Relaxed point defects in Sb16Se21S3 (P-1)

Each is one defect in a periodic cell, named by the atoms that it adds and removes. Nearby atoms may have rearranged, and its site needn't be the most stable one. Unless it was free, the lattice is the bulk crystal's, which may come from another functional.

One interstitial N atom (NS6Sb32Se42, charge +3), loosely relaxed in r2SCAN+rVV10:
81
Lattice="14.0461 -0.0598 -0.0015 -5.0119 13.1232 -0.0068 4.5357 6.5214 11.9805" pbc="T T T"
Sb 3.156 11.282 0.343
Sb 10.4 1.327 0.367
Sb 1.079 7.988 0.435
Sb -1.409 4.656 0.45
S 2.816 1.77 0.551
Se 5.26 4.988 0.63
Se 7.365 8.281 0.632
Se 9.665 11.573 0.645
Se 10.383 3.785 1.537
Se 0.898 10.406 1.48
Se 3.102 13.682 1.526
Sb 14.293 1.153 1.724
Sb 2.564 4.349 1.703
Se -1.636 7.264 1.711
Sb 6.983 11.014 1.735
Sb 4.748 7.745 1.783
Se 4.371 10.379 2.545
Se 6.664 13.659 2.54
Se 13.958 3.829 2.58
Se 2.126 7.021 2.608
S 10.389 7.679 2.919
Se 5.624 1.933 3.49
Se 7.975 5.105 3.509
Se -1.508 11.842 3.525
N 10.612 8.836 3.922
Sb 8.146 2.49 4.231
Se 6.95 8.446 4.268
Sb 1.094 12.385 4.252
Se 4.439 5.245 4.448
Sb 12.843 9.181 4.382
Se 9.042 11.829 4.375
Se -2.853 15.158 4.39
Sb 10.583 5.467 4.503
Se 1.539 9.678 5.34
Se 11.035 2.995 5.351
S 13.023 6.416 5.363
Se 3.869 12.913 5.353
Sb 9.008 9.449 5.573
Sb 6.725 6.125 5.652
Sb 11.195 12.753 5.651
Sb -0.64 16.015 5.657
Sb 14.115 3.447 6.317
Sb 2.332 6.733 6.278
Sb 4.439 10.111 6.312
Sb 6.87 13.25 6.357
Se 9.631 6.474 6.646
S 0.396 12.924 6.568
Se 2.424 16.238 6.652
Se 12.044 9.799 6.762
Se 4.527 7.624 7.439
Se 6.904 10.807 7.402
Se 16.339 4.296 7.516
Se 9.13 14.18 7.491
Sb 12.402 6.969 7.709
Sb 0.676 10.317 7.733
Sb 2.816 13.482 7.675
Sb 5.181 16.694 7.813
Se 15.008 7.564 8.421
S 3.294 10.919 8.36
Se 5.576 14.116 8.522
Se 7.784 17.436 8.474
Se -0.349 16.077 9.405
Se 6.908 6.156 9.483
Se 9.224 9.412 9.482
Se 11.534 12.752 9.451
Sb 8.89 12.027 10.229
Sb 11.165 15.387 10.21
Sb 4.325 5.599 10.25
Sb 6.599 8.873 10.263
Se 10.489 6.134 10.402
Se 15.085 12.669 10.388
Se 3.265 15.99 10.424
Se 12.76 9.406 10.452
Se 6.212 11.555 11.328
Se 3.819 8.493 11.379
Se 8.205 14.848 11.42
Sb 1.013 15.126 11.504
S 10.68 18.103 11.479
Sb 12.791 11.817 11.597
Sb 3.255 18.391 11.602
Sb 10.547 8.513 11.652

One interstitial N atom (NS6Sb32Se42, charge -2, atomic moments summing to 0.7 μB), loosely relaxed in r2SCAN+rVV10:
81
Lattice="14.0461 -0.0598 -0.0015 -5.0119 13.1232 -0.0068 4.5357 6.5214 11.9805" pbc="T T T"
Sb 10.409 1.324 0.165
Sb -1.438 4.498 0.184
Sb 2.894 11.304 0.243
Sb 0.599 8.009 0.269
S 3.044 1.553 0.456
Se 5.127 4.902 0.616
Se 9.801 11.426 0.65
Se 7.392 8.173 0.65
Se 10.339 3.667 1.425
Se -1.466 7.179 1.601
Se 0.842 10.303 1.569
Se 2.951 13.539 1.553
Sb 2.479 4.412 1.664
Sb 4.657 7.664 1.735
Sb 6.97 10.816 1.677
Se 2.078 6.982 2.443
Se 4.361 10.299 2.41
Sb 13.845 1.31 2.47
Se 6.337 13.51 2.516
Se 13.784 3.981 2.56
Se -1.562 11.859 3.4
Se 5.724 2.078 3.498
Se 8.018 5.328 3.461
S 10.266 8.524 3.679
Sb 1.12 12.526 4.212
Sb 8.38 2.67 4.281
Sb 10.645 5.932 4.335
Sb 12.796 9.042 4.29
Se 4.481 5.345 4.445
Se 6.715 8.57 4.404
Se 9.068 11.667 4.44
Se -2.59 15.218 4.389
N 8.494 14.642 4.534
Se 1.509 9.773 5.282
Se 3.713 13.061 5.31
Se 10.984 3.247 5.391
S 13.136 6.592 5.432
Sb 6.729 6.191 5.608
Sb 8.922 9.318 5.73
Sb 11.655 12.512 5.731
Sb -0.436 16.127 5.739
Sb 9.367 16.149 5.74
Sb 7.404 13.288 5.758
Sb 2.417 6.706 6.35
Sb 4.672 10.092 6.365
S 0.121 13.08 6.439
Se 2.449 16.378 6.631
Se 9.697 6.505 6.682
Se 11.962 9.888 6.656
Se 4.565 7.695 7.528
Se 16.538 4.4 7.6
Se 6.843 10.784 7.573
Se 9.052 14.27 7.553
Sb 0.779 10.346 7.686
Sb 12.452 6.9 7.797
Sb 3.091 13.601 7.779
Sb 5.306 16.798 7.881
S 3.306 11.009 8.35
Se 7.856 17.495 8.432
Se 15.078 7.645 8.463
Se 5.567 14.163 8.469
Se 6.976 6.017 9.41
Se 9.245 9.332 9.449
Se 11.461 12.658 9.49
Se -0.292 15.942 9.514
Sb 6.73 8.74 10.209
Sb 8.856 12.077 10.206
Sb 11.073 15.345 10.258
Sb -0.691 18.502 10.262
Se 12.722 9.345 10.405
Se 14.993 12.622 10.396
Se 10.449 6.091 10.49
Se 3.167 15.94 10.528
Se 6.11 11.422 11.268
Se 8.414 14.724 11.279
Se 3.542 8.436 11.446
S 10.81 17.939 11.371
Sb 12.845 11.678 11.598
Sb 10.384 8.464 11.726
Sb 3.052 18.482 11.691
Sb 15.015 15.045 11.766

One interstitial N atom (NS6Sb32Se42, atomic moments summing to 0.7 μB), loosely relaxed in r2SCAN+rVV10:
81
Lattice="14.0461 -0.0598 -0.0015 -5.0119 13.1232 -0.0068 4.5357 6.5214 11.9805" pbc="T T T"
Sb -1.396 4.649 0.298
Sb 0.88 7.915 0.305
Sb 10.396 1.273 0.378
Sb 3.112 11.175 0.368
S 2.827 1.724 0.539
Se 5.229 4.892 0.614
Se 7.51 8.155 0.619
Se 9.778 11.415 0.658
Se 10.394 3.707 1.507
Se -1.35 7.068 1.483
Se 0.888 10.328 1.538
Se 3.118 13.574 1.563
Sb 14.326 1.063 1.711
Sb 2.501 4.337 1.7
Sb 7.069 10.856 1.731
Sb 4.757 7.627 1.76
Se 13.923 3.724 2.477
Se 2.153 7.014 2.483
Se 4.43 10.286 2.517
Se 6.698 13.536 2.506
S 9.904 7.963 2.967
Se 5.671 1.967 3.506
Se 7.914 5.143 3.483
Se -1.551 11.947 3.528
N 10.426 8.997 4.108
Sb 8.218 2.522 4.222
Sb 10.495 5.666 4.232
Sb 12.576 9.238 4.284
Sb 1.082 12.374 4.264
Se 4.426 5.312 4.439
Se -2.847 15.259 4.401
Se 6.86 8.603 4.498
Se 8.999 11.907 4.532
Se 1.485 9.713 5.323
Se 3.853 12.96 5.349
Se 11.059 3.122 5.351
S 13.141 6.507 5.393
Sb -0.627 16.088 5.639
Sb 6.706 6.229 5.654
Sb 11.164 12.852 5.682
Sb 9.117 9.434 5.783
Sb 14.088 3.567 6.328
Sb 2.296 6.807 6.317
Sb 4.498 10.128 6.362
Sb 6.855 13.329 6.357
Se 9.637 6.594 6.501
S 0.4 12.98 6.571
Se 2.468 16.264 6.638
Se 11.988 9.886 6.724
Se 16.357 4.364 7.541
Se 4.521 7.657 7.506
Se 9.109 14.281 7.513
Se 6.728 10.995 7.61
Sb 12.44 7.062 7.665
Sb 0.729 10.413 7.709
Sb 2.831 13.585 7.662
Sb 5.202 16.824 7.76
S 3.227 10.949 8.37
Se 15.027 7.638 8.457
Se 5.556 14.269 8.51
Se 7.811 17.526 8.492
Se 6.962 6.099 9.484
Se 9.221 9.343 9.491
Se 11.514 12.655 9.451
Se -0.255 15.945 9.461
Sb 6.584 8.77 10.248
Sb 8.904 12.025 10.219
Sb 11.152 15.338 10.252
Sb -0.658 18.572 10.267
Se 10.541 6.066 10.424
Se 15.062 12.581 10.413
Se 3.304 15.972 10.442
Se 12.755 9.306 10.453
Se 3.88 8.216 11.331
Se 6.167 11.511 11.314
Se 8.484 14.76 11.345
S 10.818 17.929 11.45
Sb 10.524 8.461 11.638
Sb 12.788 11.733 11.596
Sb 15.093 14.99 11.636
Sb 3.289 18.353 11.617

One interstitial N atom (NS6Sb32Se42, charge +2, atomic moments summing to 0.7 μB), loosely relaxed in r2SCAN+rVV10:
81
Lattice="14.0461 -0.0598 -0.0015 -5.0119 13.1232 -0.0068 4.5357 6.5214 11.9805" pbc="T T T"
Sb 10.361 1.26 0.332
Sb 3.123 11.246 0.348
Sb -1.423 4.546 0.446
Sb 1.053 7.938 0.449
S 2.758 1.735 0.543
Se 5.208 4.951 0.622
Se 7.268 8.206 0.634
Se 9.64 11.566 0.64
Se 10.328 3.695 1.469
Se 0.868 10.377 1.47
Se 3.061 13.647 1.529
Sb 14.249 1.121 1.73
Sb 2.54 4.305 1.701
Se 12.21 7.275 1.72
Sb 6.972 10.953 1.724
Sb 4.701 7.71 1.802
Se 4.35 10.351 2.545
Se 6.614 13.598 2.516
Se 13.915 3.791 2.606
Se 2.058 6.956 2.633
S 10.271 7.911 2.856
Se 5.673 1.97 3.479
Se 8.03 5.156 3.486
Se -1.462 11.865 3.515
N 10.602 8.951 3.99
Sb 8.214 2.548 4.214
Sb 1.131 12.418 4.234
Se 6.979 8.501 4.322
Sb 10.732 5.51 4.427
Sb 12.862 9.197 4.417
Se 9.054 11.86 4.39
Se -2.839 15.191 4.367
Se 4.46 5.296 4.452
Se 1.556 9.701 5.342
Se 3.899 12.928 5.327
Se 11.071 3.033 5.409
S 13.18 6.46 5.47
Sb 6.799 6.147 5.622
Sb 9.103 9.447 5.607
Sb 11.213 12.778 5.614
Sb -0.622 16.055 5.626
Sb 14.102 3.497 6.348
Sb 2.35 6.783 6.322
Sb 4.511 10.115 6.344
Sb 6.88 13.266 6.368
S 0.425 12.958 6.547
Se 9.717 6.52 6.574
Se 2.465 16.264 6.64
Se 12.076 9.83 6.805
Se 16.369 4.324 7.513
Se 4.571 7.648 7.476
Se 6.888 10.853 7.472
Se 9.152 14.203 7.485
Sb 2.835 13.513 7.626
Sb 0.745 10.362 7.735
Sb 12.469 7.013 7.764
Sb 5.212 16.738 7.825
S 3.318 10.947 8.365
Se 15.081 7.62 8.48
Se 5.585 14.165 8.522
Se 7.824 17.457 8.532
Se 11.501 12.699 9.422
Se -0.384 16.029 9.4
Se 6.894 6.113 9.471
Se 9.194 9.354 9.49
Sb 6.578 8.842 10.239
Sb 8.864 11.971 10.206
Sb 11.149 15.348 10.18
Sb -0.705 18.631 10.216
Se 15.051 12.653 10.312
Se 10.467 6.108 10.412
Se 12.714 9.37 10.414
Se 3.225 15.976 10.395
Se 6.18 11.509 11.326
Se 3.745 8.515 11.392
Se 8.114 14.801 11.455
Sb 1.045 15.054 11.533
S 10.682 18.022 11.455
Sb 12.798 11.786 11.561
Sb 3.229 18.373 11.599
Sb 10.543 8.484 11.675

One interstitial Fe atom (FeS6Sb32Se42, charge +2, atomic moments summing to 3.7 μB), loosely relaxed in r2SCAN+rVV10:
81
Lattice="14.0461 -0.0598 -0.0015 -5.0119 13.1232 -0.0068 4.5357 6.5214 11.9805" pbc="T T T"
Sb 3.087 11.125 0.338
S 2.84 1.62 0.415
Sb -1.478 4.562 0.426
Sb 0.819 7.843 0.366
Sb 10.393 1.241 0.472
Se 9.734 11.349 0.574
Se 5.145 4.851 0.682
Se 7.415 8.131 0.718
Sb 0.599 0.857 1.173
Se -1.486 7.027 1.543
Se 0.853 10.272 1.528
Se 3.034 13.547 1.52
Se 10.303 3.662 1.585
Sb 2.414 4.378 1.788
Sb 4.769 7.556 1.779
Sb 6.927 10.857 1.796
Se 4.365 10.256 2.52
Se 2.079 6.957 2.551
Se 13.819 3.769 2.661
Se 6.467 13.502 2.71
Se 5.677 2.011 3.439
Se 7.981 5.373 3.454
Se -1.491 11.929 3.54
Fe 8.682 14.504 3.469
S 10.333 8.643 3.576
Sb 8.307 2.753 4.201
Sb 1.131 12.469 4.238
Sb 10.673 6.013 4.309
Sb 12.849 9.188 4.276
Se 9.022 12.093 4.409
Se -2.992 15.211 4.432
Se 4.419 5.302 4.507
Se 6.76 8.649 4.464
Se 1.552 9.754 5.322
Se 3.889 13.101 5.347
Se 10.975 3.323 5.365
S 13.134 6.556 5.446
Sb 6.703 6.231 5.622
Sb 9.075 9.315 5.622
Sb 11.186 12.845 5.66
Sb -0.378 16.044 5.659
Sb 2.339 6.809 6.332
Sb 4.537 10.204 6.32
Sb 14.188 3.521 6.427
Sb 6.85 13.395 6.43
S 0.414 13.024 6.549
Se 9.597 6.716 6.598
Se 2.289 16.422 6.563
Se 12.061 9.837 6.677
Se 4.521 7.749 7.495
Se 16.38 4.406 7.631
Se 6.794 11.008 7.56
Se 9.146 14.264 7.604
Sb 12.456 7.197 7.724
Sb 0.742 10.423 7.701
Sb 2.814 13.568 7.652
Sb 5.349 16.854 7.859
S 3.257 11.049 8.352
Se 15.053 7.687 8.471
Se 5.572 14.295 8.574
Se 7.833 17.539 8.562
Se 6.925 6.023 9.422
Se 9.23 9.31 9.488
Se 11.44 12.623 9.523
Se -0.326 15.839 9.496
Sb 6.632 8.724 10.06
Sb -0.732 18.452 10.13
Sb 8.826 11.984 10.277
Sb 11.074 15.281 10.323
Se 10.513 6.022 10.41
Se 15.025 12.508 10.436
Se 3.225 15.869 10.427
Se 12.752 9.29 10.453
Se 3.821 8.192 11.151
Se 6.086 11.41 11.364
Se 8.384 14.696 11.398
S 10.77 17.932 11.476
Sb 15.101 14.858 11.65
Sb 3.266 18.271 11.577
Sb 10.594 8.38 11.656
Sb 12.737 11.702 11.651

One interstitial Fe atom (FeS6Sb32Se42, charge +4, atomic moments summing to 3.7 μB), loosely relaxed in r2SCAN+rVV10:
81
Lattice="14.0461 -0.0598 -0.0015 -5.0119 13.1232 -0.0068 4.5357 6.5214 11.9805" pbc="T T T"
Sb 0.86 7.8 0.392
Sb 3.159 11.137 0.379
S 2.862 1.615 0.457
Sb 12.521 4.488 0.539
Sb 10.422 1.304 0.596
Se 9.763 11.34 0.601
Se 5.135 4.884 0.669
Se 7.394 8.137 0.71
Sb 0.596 0.858 1.287
Se 0.907 10.253 1.524
Se -1.453 6.958 1.643
Se 3.118 13.562 1.619
Se 10.234 3.724 1.672
Sb 2.49 4.338 1.771
Sb 4.73 7.588 1.827
Sb 7.009 10.772 1.796
Se 2.088 6.92 2.587
Se 4.41 10.276 2.565
Se 13.888 3.596 2.777
Se 6.75 13.549 2.754
Se -1.404 11.808 3.394
Se 5.62 2.049 3.462
Se 7.897 5.414 3.481
S 10.255 8.614 3.582
Fe 8.963 14.429 3.931
Se -2.685 15.016 4.099
Sb 8.215 2.797 4.239
Se 9.214 11.951 4.245
Sb 1.152 12.44 4.2
Sb 10.511 6.06 4.279
Sb 12.87 9.095 4.257
Se 4.408 5.306 4.548
Se 6.715 8.655 4.507
Se 1.5 9.769 5.279
Se 3.77 13.13 5.319
Se 10.897 3.325 5.37
S 13.055 6.615 5.48
Sb 11.434 12.638 5.522
Sb 6.655 6.255 5.695
Sb 9.055 9.296 5.664
Sb -0.389 16.053 5.735
Sb 14.008 3.962 6.277
Sb 2.396 6.809 6.328
Sb 4.586 10.112 6.322
Sb 6.491 13.389 6.278
S 0.363 13.035 6.497
Se 9.556 6.726 6.645
Se 11.993 9.861 6.614
Se 9.025 14.45 6.581
Se 2.252 16.454 6.628
Se 6.751 11.044 7.546
Se 16.302 4.414 7.579
Se 4.515 7.755 7.575
Sb 0.735 10.384 7.698
Sb 2.743 13.542 7.673
Sb 12.437 7.239 7.786
Sb 5.255 16.859 7.844
S 3.21 11.037 8.314
Se 15.048 7.689 8.479
Se 7.79 17.558 8.536
Se 5.566 14.286 8.552
Se 6.946 6.025 9.453
Se 9.241 9.335 9.51
Se 11.4 12.673 9.457
Se -0.324 15.837 9.526
Sb 6.612 8.72 10.13
Sb -0.7 18.509 10.183
Sb 8.809 11.989 10.261
Sb 11.089 15.34 10.318
Se 10.539 6.038 10.441
Se 12.804 9.267 10.497
Se 15.089 12.465 10.479
Se 3.239 15.85 10.46
Se 3.889 8.154 11.178
Se 6.065 11.399 11.396
Se 8.343 14.731 11.443
S 10.802 17.952 11.522
Sb 12.727 11.71 11.572
Sb 3.293 18.262 11.599
Sb 10.586 8.407 11.661
Sb 15.1 14.857 11.658

One interstitial Fe atom (FeS6Sb32Se42, atomic moments summing to 3.6 μB), relaxed in r2SCAN+rVV10:
81
Lattice="14.0461 -0.0598 -0.0015 -5.0119 13.1232 -0.0068 4.5357 6.5214 11.9805" pbc="T T T"
Sb 0.793 7.878 0.341
Sb 3.039 11.167 0.296
Sb 10.361 1.276 0.423
S 2.819 1.607 0.449
Sb -1.434 4.543 0.385
Se 5.134 4.869 0.692
Se 7.409 8.108 0.726
Se 9.793 11.324 0.673
Sb 0.559 0.809 1.28
Se 0.863 10.289 1.535
Se 10.325 3.654 1.587
Se -1.457 7.031 1.553
Se 3.048 13.557 1.551
Sb 2.425 4.4 1.788
Sb 4.727 7.611 1.793
Sb 7.006 10.821 1.774
Se 2.068 6.991 2.537
Se 4.386 10.295 2.471
Se 13.842 3.734 2.591
Se 6.575 13.481 2.59
Se 7.899 5.424 3.414
Se 5.63 2.011 3.474
Se -1.49 11.932 3.485
S 10.284 8.69 3.605
Fe 8.549 14.587 3.661
Sb 8.252 2.791 4.209
Sb 1.14 12.484 4.249
Sb 10.582 6.008 4.316
Sb 12.8 9.124 4.307
Se -2.888 15.136 4.373
Se 4.385 5.312 4.484
Se 6.719 8.692 4.458
Se 9.055 12.089 4.497
Se 1.52 9.754 5.311
Se 3.85 13.193 5.291
Se 10.832 3.412 5.356
S 13.049 6.578 5.404
Sb 6.696 6.247 5.613
Sb 9.028 9.352 5.658
Sb 11.366 12.677 5.686
Sb -0.427 16.101 5.718
Sb 9.156 16.135 5.831
Sb 4.572 10.228 6.307
Sb 7.131 13.351 6.327
Sb 2.384 6.714 6.422
S 0.39 13.027 6.549
Se 9.522 6.732 6.598
Se 2.245 16.492 6.564
Se 11.988 9.881 6.663
Se 4.512 7.858 7.516
Sb 0.7 10.482 7.647
Se 6.784 10.973 7.581
Sb 2.956 13.627 7.669
Se 9.189 14.233 7.662
Se 16.752 4.478 7.766
Sb 12.509 6.969 7.787
Sb 5.341 16.892 7.894
S 3.249 11.112 8.328
Se 7.845 17.489 8.441
Se 15.019 7.658 8.5
Se 5.609 14.313 8.499
Se 6.941 6.053 9.395
Se 9.221 9.315 9.52
Se 11.455 12.576 9.535
Se -0.312 15.817 9.551
Sb 6.608 8.708 10.101
Sb -0.841 18.4 10.083
Sb 8.841 11.968 10.283
Sb 11.078 15.244 10.326
Se 10.51 6.055 10.467
Se 12.729 9.293 10.481
Se 15.006 12.547 10.457
Se 3.196 15.89 10.463
Se 3.821 8.222 11.232
Se 6.081 11.438 11.368
Se 8.388 14.718 11.387
S 10.822 17.881 11.441
Sb 3.179 18.332 11.567
Sb 10.56 8.403 11.71
Sb 12.762 11.69 11.687
Sb 15.098 14.887 11.731

One interstitial Fe atom (FeS6Sb32Se42, charge -2, atomic moments summing to 2.1 μB), relaxed in r2SCAN+rVV10:
81
Lattice="14.0461 -0.0598 -0.0015 -5.0119 13.1232 -0.0068 4.5357 6.5214 11.9805" pbc="T T T"
Sb 10.39 1.283 0.287
Sb -1.391 4.535 0.318
Sb 0.703 7.944 0.291
Sb 2.978 11.25 0.26
S 3.061 1.6 0.486
Se 5.139 4.9 0.65
Se 7.391 8.153 0.687
Se 9.84 11.312 0.665
Se 10.354 3.661 1.503
Se 0.872 10.293 1.542
Se 3.022 13.537 1.548
Se -1.437 7.149 1.579
Sb 2.62 4.302 1.662
Sb 7.066 10.667 1.698
Sb 4.611 7.653 1.8
Sb 9.012 14.219 2.195
Se 4.39 10.289 2.422
Se 2.079 6.942 2.461
Se 6.406 13.513 2.623
Se 13.802 3.975 2.68
Se 7.924 5.391 3.395
Se -1.524 11.84 3.422
Se 5.63 2.02 3.486
S 10.264 8.63 3.671
Fe 12.557 2.269 3.958
Sb 8.221 2.69 4.179
Sb 1.137 12.472 4.236
Sb 10.562 6.064 4.259
Sb 12.799 9.051 4.29
Se 6.734 8.627 4.43
Se 9.131 11.784 4.441
Se -2.675 15.124 4.401
Se 4.425 5.294 4.47
Se 10.815 3.359 5.267
Se 1.532 9.747 5.284
Se 3.759 13.136 5.262
S 13.08 6.538 5.391
Sb 6.745 6.159 5.608
Sb 11.568 12.556 5.708
Sb 7.442 13.42 5.739
Sb 8.889 9.395 5.783
Sb -0.487 16.091 5.768
Sb 9.323 16.13 5.755
Sb 2.396 6.689 6.385
Sb 4.686 10.123 6.375
S 0.21 13.019 6.472
Se 9.612 6.555 6.624
Se 2.377 16.444 6.553
Se 12.017 9.838 6.678
Se 4.512 7.75 7.531
Se 9.197 14.195 7.521
Sb 0.707 10.394 7.645
Se 6.87 10.684 7.625
Se 16.712 4.44 7.704
Sb 3.114 13.599 7.732
Sb 12.448 6.889 7.754
Sb 5.336 16.778 7.868
S 3.322 11.076 8.336
Se 5.632 14.192 8.42
Se 7.851 17.428 8.379
Se 15.019 7.625 8.461
Se 6.964 6.033 9.415
Se 9.253 9.343 9.482
Se -0.29 15.9 9.535
Se 11.481 12.648 9.553
Sb 6.703 8.75 10.215
Sb 8.864 12.064 10.219
Sb 11.093 15.32 10.261
Sb -0.701 18.482 10.257
Se 12.741 9.313 10.437
Se 15.033 12.582 10.397
Se 10.477 6.086 10.483
Se 3.186 15.933 10.511
Se 6.129 11.412 11.328
Se 8.418 14.721 11.327
S 10.838 17.922 11.451
Sb 12.932 11.63 11.629
Sb 3.111 18.413 11.643
Se 3.725 8.342 11.653
Sb 10.384 8.45 11.741
Sb 15.036 15.038 11.781

One interstitial Fe atom (FeS6Sb32Se42, charge -1, atomic moments summing to 1.4 μB), loosely relaxed in r2SCAN+rVV10:
81
Lattice="14.0461 -0.0598 -0.0015 -5.0119 13.1232 -0.0068 4.5357 6.5214 11.9805" pbc="T T T"
Sb 10.496 1.262 0.322
Fe 1.336 2.411 0.315
Sb -1.535 4.702 0.307
Sb 3.026 11.223 0.343
Sb 0.809 7.898 0.43
Se 5.216 4.852 0.61
Se 9.648 11.464 0.601
Se 7.388 8.162 0.659
S 3.214 1.345 0.856
Se 10.37 3.683 1.521
Se 0.792 10.347 1.522
Se 3.155 13.578 1.549
Se -1.481 7.013 1.619
Sb 6.983 10.853 1.723
Sb 2.539 4.204 1.8
Sb 4.618 7.654 1.782
Sb 9.606 13.842 2.05
Se 13.991 3.527 2.327
Se 6.823 13.577 2.441
Se 4.352 10.301 2.5
Se 2.06 7.046 2.589
Se 5.752 2.06 3.503
Se 8.001 5.352 3.474
Se -1.533 11.879 3.516
S 10.293 8.577 3.69
Sb 8.351 2.723 4.215
Sb 1.124 12.495 4.242
Sb 10.656 5.981 4.33
Sb 12.8 9.148 4.301
Se 4.452 5.295 4.447
Se 6.771 8.619 4.429
Se 9.032 11.816 4.522
Se -2.791 15.215 4.484
Se 1.542 9.757 5.316
Se 3.837 13.057 5.299
Se 11.077 3.253 5.363
S 13.148 6.561 5.468
Sb 6.676 6.237 5.628
Sb 8.986 9.406 5.718
Sb 11.266 12.723 5.681
Sb -0.531 16.052 5.676
Sb 2.267 6.807 6.254
Sb 4.5 10.202 6.296
Sb 6.865 13.405 6.283
Sb 14.13 3.54 6.354
S 0.362 13.047 6.518
Se 2.512 16.361 6.628
Se 9.695 6.534 6.687
Se 12.027 9.824 6.693
Se 4.489 7.696 7.38
Se 6.788 11.032 7.501
Se 9.094 14.276 7.514
Se 16.367 4.394 7.554
Sb 0.731 10.426 7.702
Sb 2.91 13.633 7.67
Sb 12.434 7.097 7.771
Sb 5.2 16.906 7.76
S 3.266 11.027 8.329
Se 15.069 7.682 8.441
Se 5.548 14.247 8.456
Se 7.828 17.546 8.511
Se 6.83 6.091 9.446
Se 11.46 12.643 9.446
Se -0.363 15.923 9.446
Se 9.139 9.305 9.494
Sb 6.444 8.738 9.824
Sb 11.162 15.264 10.236
Sb 4.123 5.696 10.298
Sb 8.786 11.978 10.258
Se 12.71 9.32 10.42
Se 15.053 12.546 10.406
Se 3.188 15.901 10.399
Se 10.432 6.056 10.475
Se 3.787 8.332 11.054
Se 6.162 11.383 11.363
Se 8.306 14.715 11.376
Sb 15.02 14.969 11.535
S 10.713 17.991 11.46
Sb 12.75 11.669 11.569
Sb 3.126 18.434 11.621
Sb 10.333 8.468 11.7

One interstitial Fe atom (FeS6Sb32Se42, charge +1, atomic moments summing to 2.9 μB), loosely relaxed in r2SCAN+rVV10:
81
Lattice="14.0461 -0.0598 -0.0015 -5.0119 13.1232 -0.0068 4.5357 6.5214 11.9805" pbc="T T T"
Sb 3.081 11.136 0.343
S 2.858 1.613 0.405
Sb 0.795 7.855 0.364
Sb 10.42 1.23 0.465
Sb -1.431 4.539 0.46
Se 9.735 11.323 0.564
Se 5.137 4.839 0.68
Se 7.419 8.126 0.714
Sb 0.602 0.852 1.224
Se -1.494 7.04 1.536
Se 0.848 10.279 1.534
Se 3.045 13.55 1.519
Se 10.307 3.655 1.58
Sb 2.339 4.382 1.814
Sb 4.775 7.547 1.765
Sb 6.926 10.884 1.813
Se 2.075 6.975 2.546
Se 4.359 10.255 2.52
Se 13.805 3.804 2.727
Se 6.517 13.503 2.694
Se 5.678 2.018 3.437
Fe 8.744 14.488 3.406
Se 7.988 5.363 3.451
S 10.324 8.653 3.584
Se -1.511 11.944 3.553
Sb 8.322 2.745 4.207
Sb 1.124 12.484 4.242
Sb 10.682 6.005 4.309
Sb 12.829 9.202 4.285
Se 4.428 5.305 4.494
Se 6.762 8.644 4.455
Se 9.026 12.084 4.486
Se -2.979 15.194 4.467
Se 10.996 3.313 5.349
Se 1.547 9.764 5.318
Se 3.88 13.097 5.328
S 13.134 6.564 5.438
Sb 6.717 6.228 5.615
Sb 9.064 9.348 5.627
Sb -0.399 16.047 5.649
Sb 11.211 12.822 5.719
Sb 2.336 6.817 6.335
Sb 4.534 10.2 6.322
Sb 14.21 3.503 6.379
Sb 6.891 13.366 6.387
Se 9.618 6.691 6.6
S 0.413 13.029 6.553
Se 2.318 16.413 6.567
Se 12.042 9.843 6.685
Se 4.519 7.748 7.496
Se 16.383 4.408 7.623
Se 6.788 10.999 7.57
Se 9.128 14.278 7.61
Sb 12.458 7.169 7.727
Sb 0.736 10.429 7.695
Sb 2.851 13.588 7.65
Sb 5.346 16.846 7.836
S 3.252 11.048 8.347
Se 15.056 7.685 8.481
Se 5.576 14.279 8.55
Se 7.838 17.553 8.532
Se 6.916 6.027 9.412
Se 9.209 9.316 9.489
Se 11.44 12.613 9.494
Se -0.346 15.851 9.493
Sb 6.612 8.722 10.084
Sb -0.744 18.467 10.146
Sb 8.839 11.987 10.283
Sb 11.067 15.255 10.325
Se 10.494 6.024 10.4
Se 12.741 9.299 10.443
Se 15.008 12.502 10.42
Se 3.215 15.875 10.419
Se 3.827 8.192 11.171
Se 6.08 11.421 11.369
Se 8.37 14.699 11.398
S 10.77 17.924 11.484
Sb 10.581 8.389 11.641
Sb 15.087 14.856 11.632
Sb 3.241 18.283 11.563
Sb 12.732 11.702 11.653
